Relaxed structures from a DFT study of these cases:
- pseudomorphic Mo on TiN(111), with a full layer of O in the places of the next N
- Mo (Im-3m)

They can include metastable forms and reference structures, such as a clean host or a free molecule. Learned potentials proposed many of the starting structures, and made any amorphous part.

Whole layers (MoN3O2Ti4, net moment 1 μB), relaxed in r2SCAN+rVV10 with the first 4 atoms held:
10
Lattice="2.5869 -1.4935 0 0 2.9871 0 0 0 31.2" pbc="T T F"
O 0 0 2
Ti 1.725 0 2.95
N 0.862 1.494 4.17
Ti 0 0 5.389
N 1.725 0 6.618
Ti 0.862 1.493 7.861
N 0 0 9.075
Ti 1.725 0 10.18
O 0.862 1.493 11.516
Mo 0 0 12.937

Whole layers (MoN3O2Ti4), relaxed in r2SCAN+rVV10 with the first 4 atoms held:
10
Lattice="2.5869 -1.4935 0 0 2.9871 0 0 0 31.2" pbc="T T F"
O 0 0 2
Ti 1.725 0 2.95
N 0.862 1.494 4.17
Ti 0 0 5.389
N 1.725 0 6.615
Ti 0.862 1.494 7.85
N 0 0 9.056
Ti 1.725 0 10.221
O 0.862 1.494 11.35
Mo 0.862 1.494 13.325

Whole layers (MoN3O2Ti4), relaxed in r2SCAN+rVV10 with the first 4 atoms held:
10
Lattice="2.5869 -1.4935 0 0 2.9871 0 0 0 31.2" pbc="T T F"
O 0 0 2
Ti 1.725 0 2.95
N 0.862 1.494 4.17
Ti 0 0 5.389
N 1.724 0 6.612
Ti 0.862 1.494 7.825
N 2.586 -1.493 9.05
Ti 1.724 0 10.193
O 0.862 1.494 11.476
Mo 1.724 0.002 12.879

Whole layers (MoN3O2Ti4), relaxed in PBEsol with the first 4 atoms held:
10
Lattice="2.5869 -1.4935 0 0 2.9871 0 0 0 31.2" pbc="T T F"
O 0 0 2
Ti 1.725 0 2.95
N 0.862 1.494 4.17
Ti 0 0 5.389
N 1.725 0 6.603
Ti 0.862 1.494 7.829
N 0 0 9.024
Ti 1.725 0 10.175
O 0.862 1.494 11.315
Mo 0.862 1.494 13.264

Whole layers (MoN3O2Ti4), relaxed in rev-vdW-DF2 with the first 4 atoms held:
10
Lattice="2.5869 -1.4935 0 0 2.9871 0 0 0 31.2" pbc="T T F"
O 0 0 2
Ti 1.725 0 2.95
N 0.862 1.494 4.17
Ti 0 0 5.389
N 1.725 0 6.621
Ti 0.862 1.494 7.858
N 0 0 9.066
Ti 1.725 0 10.23
O 0.862 1.494 11.386
Mo 0.862 1.494 13.358

Whole layers (MoN3O2Ti4), relaxed in RPBE with the first 4 atoms held:
10
Lattice="2.5869 -1.4935 0 0 2.9871 0 0 0 31.2" pbc="T T F"
O 0 0 2
Ti 1.725 0 2.95
N 0.862 1.494 4.17
Ti 0 0 5.389
N 1.725 0 6.651
Ti 0.862 1.494 7.908
N 0 0 9.136
Ti 1.725 0 10.314
O 0.862 1.494 11.508
Mo 0.862 1.494 13.498

Whole layers (Mo2N3O2Ti4), relaxed in r2SCAN+rVV10 with the first 4 atoms held:
11
Lattice="2.5869 -1.4935 0 0 2.9871 0 0 0 31.2" pbc="T T F"
O 0 0 2
Ti 1.725 0 2.95
N 0.862 1.494 4.17
Ti 0 0 5.389
N 1.725 0 6.614
Ti 0.862 1.494 7.834
N 0 0 9.055
Ti 1.725 0 10.246
O 0.862 1.494 11.307
Mo 0.862 1.494 13.452
Mo 1.725 0 15.183

Whole layers (Mo2N3O2Ti4), relaxed in r2SCAN+rVV10 with the first 4 atoms held:
11
Lattice="2.5869 -1.4935 0 0 2.9871 0 0 0 31.2" pbc="T T F"
O 0 0 2
Ti 1.725 0 2.95
N 0.862 1.494 4.17
Ti 0 0 5.389
N 1.725 0 6.613
Ti 0.862 1.494 7.836
N 0 0 9.059
Ti 1.725 0 10.24
O 0.862 1.494 11.319
Mo 0.862 1.494 13.454
Mo 0 0 15.178

Whole layers (Mo2N3O2Ti4), relaxed in r2SCAN+rVV10 with the first 4 atoms held:
11
Lattice="2.5869 -1.4935 0 0 2.9871 0 0 0 31.2" pbc="T T F"
O 0 0 2
Ti 1.725 0 2.95
N 0.862 1.494 4.17
Ti 0 0 5.389
N 1.723 0 6.612
Ti 0.86 1.494 7.838
N 2.586 -1.493 9.059
Ti 1.724 0 10.243
O 0.861 1.494 11.31
Mo 0.825 1.496 13.481
Mo 0.828 0.003 15.366

Whole layers (Mo2N3O2Ti4), relaxed in r2SCAN+rVV10 with the first 4 atoms held:
11
Lattice="2.5869 -1.4935 0 0 2.9871 0 0 0 31.2" pbc="T T F"
O 0 0 2
Ti 1.725 0 2.95
N 0.862 1.494 4.17
Ti 0 0 5.389
N 1.725 0.001 6.612
Ti 0.863 1.495 7.838
N 0 0 9.059
Ti 1.725 0 10.243
O 0.862 1.493 11.31
Mo 0.88 1.525 13.481
Mo 2.172 0.775 15.366

Whole layers (Mo2N3O2Ti4), relaxed in r2SCAN+rVV10 with the first 4 atoms held:
11
Lattice="2.5869 -1.4935 0 0 2.9871 0 0 0 31.2" pbc="T T F"
O 0 0 2
Ti 1.725 0 2.95
N 0.862 1.494 4.17
Ti 0 0 5.389
N 1.725 -0.001 6.612
Ti 0.864 1.491 7.838
N 0 2.986 9.059
Ti 1.725 -0.001 10.243
O 0.863 1.493 11.31
Mo 0.881 1.461 13.481
Mo 2.173 -0.777 15.366

Whole layers (Mo2N3O2Ti4), relaxed in PBEsol with the first 4 atoms held:
11
Lattice="2.5869 -1.4935 0 0 2.9871 0 0 0 31.2" pbc="T T F"
O 0 0 2
Ti 1.725 0 2.95
N 0.862 1.494 4.17
Ti 0 0 5.389
N 1.725 -0.001 6.598
Ti 0.864 1.491 7.815
N 0 2.986 9.024
Ti 1.725 -0.001 10.196
O 0.862 1.493 11.268
Mo 0.885 1.454 13.408
Mo 2.175 -0.781 15.282

Whole layers (Mo2N3O2Ti4), relaxed in rev-vdW-DF2 with the first 4 atoms held:
11
Lattice="2.5869 -1.4935 0 0 2.9871 0 0 0 31.2" pbc="T T F"
O 0 0 2
Ti 1.725 0 2.95
N 0.862 1.494 4.17
Ti 0 0 5.389
N 1.725 -0.001 6.617
Ti 0.863 1.492 7.846
N 0 2.986 9.067
Ti 1.725 -0.001 10.252
O 0.862 1.494 11.339
Mo 0.881 1.459 13.502
Mo 2.172 -0.777 15.399

Whole layers (Mo2N3O2Ti4), relaxed in RPBE with the first 4 atoms held:
11
Lattice="2.5869 -1.4935 0 0 2.9871 0 0 0 31.2" pbc="T T F"
O 0 0 2
Ti 1.725 0 2.95
N 0.862 1.494 4.17
Ti 0 0 5.389
N 1.725 -0.001 6.646
Ti 0.863 1.492 7.896
N 0.001 2.986 9.136
Ti 1.725 -0.002 10.338
O 0.862 1.494 11.449
Mo 0.879 1.465 13.665
Mo 2.171 -0.773 15.578

Whole layers (Mo3N3O2Ti4), relaxed in r2SCAN+rVV10 with the first 4 atoms held:
12
Lattice="2.5869 -1.4935 0 0 2.9871 0 0 0 31.2" pbc="T T F"
O 0 0 2
Ti 1.725 0 2.95
N 0.862 1.494 4.17
Ti 0 0 5.389
N 1.724 -0.001 6.612
Ti 0.86 1.492 7.836
N 2.584 1.492 9.058
Ti 1.722 -0.004 10.237
O 0.858 1.491 11.313
Mo 0.86 1.474 13.407
Mo 2.157 -0.778 15.547
Mo 0.865 1.459 17.54

Whole layers (Mo3N3O2Ti4), relaxed in r2SCAN+rVV10 with the first 4 atoms held:
12
Lattice="2.5869 -1.4935 0 0 2.9871 0 0 0 31.2" pbc="T T F"
O 0 0 2
Ti 1.725 0 2.95
N 0.862 1.494 4.17
Ti 0 0 5.389
N 1.725 -0.001 6.613
Ti 0.862 1.492 7.834
N 0 0 9.057
Ti 1.727 -0.002 10.24
O 0.861 1.494 11.309
Mo 0.88 1.473 13.415
Mo 2.176 -0.763 15.539
Mo 0.885 -0.016 17.548

Whole layers (Mo3N3O2Ti4), relaxed in r2SCAN+rVV10 with the first 4 atoms held:
12
Lattice="2.5869 -1.4935 0 0 2.9871 0 0 0 31.2" pbc="T T F"
O 0 0 2
Ti 1.725 0 2.95
N 0.862 1.494 4.17
Ti 0 0 5.389
N 1.725 0 6.613
Ti 0.863 1.494 7.824
N 0 0.001 9.053
Ti 1.725 0.001 10.254
O 0.863 1.494 11.287
Mo 0.864 1.496 13.397
Mo 1.726 0.002 15.422
Mo 0.001 0.002 17.352

Whole layers (Mo3N3O2Ti4), relaxed in r2SCAN+rVV10 with the first 4 atoms held:
12
Lattice="2.5869 -1.4935 0 0 2.9871 0 0 0 31.2" pbc="T T F"
O 0 0 2
Ti 1.725 0 2.95
N 0.862 1.494 4.17
Ti 0 0 5.389
N 1.725 -0.001 6.613
Ti 0.863 1.492 7.834
N 0 0 9.058
Ti 1.725 0 10.242
O 0.863 1.492 11.309
Mo 0.862 1.494 13.436
Mo 2.109 -0.666 15.526
Mo 1.51 0.372 17.644

Whole layers (Mo3N3O2Ti4), relaxed in r2SCAN+rVV10 with the first 4 atoms held:
12
Lattice="2.5869 -1.4935 0 0 2.9871 0 0 0 31.2" pbc="T T F"
O 0 0 2
Ti 1.725 0 2.95
N 0.862 1.494 4.17
Ti 0 0 5.389
N 1.724 0.001 6.612
Ti 0.861 1.495 7.828
N 2.586 -1.492 9.054
Ti 1.72 0.008 10.245
O 0.862 1.494 11.297
Mo 0.795 1.611 13.396
Mo 1.49 0.406 15.594
Mo 0.21 2.623 17.563

Whole layers (Mo3N3O2Ti4), relaxed in PBEsol with the first 4 atoms held:
12
Lattice="2.5869 -1.4935 0 0 2.9871 0 0 0 31.2" pbc="T T F"
O 0 0 2
Ti 1.725 0 2.95
N 0.862 1.494 4.17
Ti 0 0 5.389
N 1.725 -0.001 6.599
Ti 0.863 1.492 7.814
N 0 2.987 9.024
Ti 1.726 -0.002 10.19
O 0.862 1.493 11.275
Mo 0.871 1.477 13.339
Mo 2.213 -0.85 15.464
Mo 0.959 1.323 17.433

Whole layers (Mo3N3O2Ti4), relaxed in rev-vdW-DF2 with the first 4 atoms held:
12
Lattice="2.5869 -1.4935 0 0 2.9871 0 0 0 31.2" pbc="T T F"
O 0 0 2
Ti 1.725 0 2.95
N 0.862 1.494 4.17
Ti 0 0 5.389
N 1.725 0 6.618
Ti 0.863 1.493 7.845
N 0 0 9.066
Ti 1.726 -0.002 10.246
O 0.862 1.494 11.346
Mo 0.87 1.479 13.435
Mo 2.201 -0.827 15.58
Mo 0.936 1.364 17.582

Whole layers (Mo3N3O2Ti4), relaxed in RPBE with the first 4 atoms held:
12
Lattice="2.5869 -1.4935 0 0 2.9871 0 0 0 31.2" pbc="T T F"
O 0 0 2
Ti 1.725 0 2.95
N 0.862 1.494 4.17
Ti 0 0 5.389
N 1.724 0.001 6.648
Ti 0.862 1.495 7.895
N 2.586 -1.492 9.136
Ti 1.725 0 10.332
O 0.861 1.497 11.46
Mo 0.866 1.487 13.588
Mo 2.176 -0.78 15.76
Mo 0.89 1.446 17.795
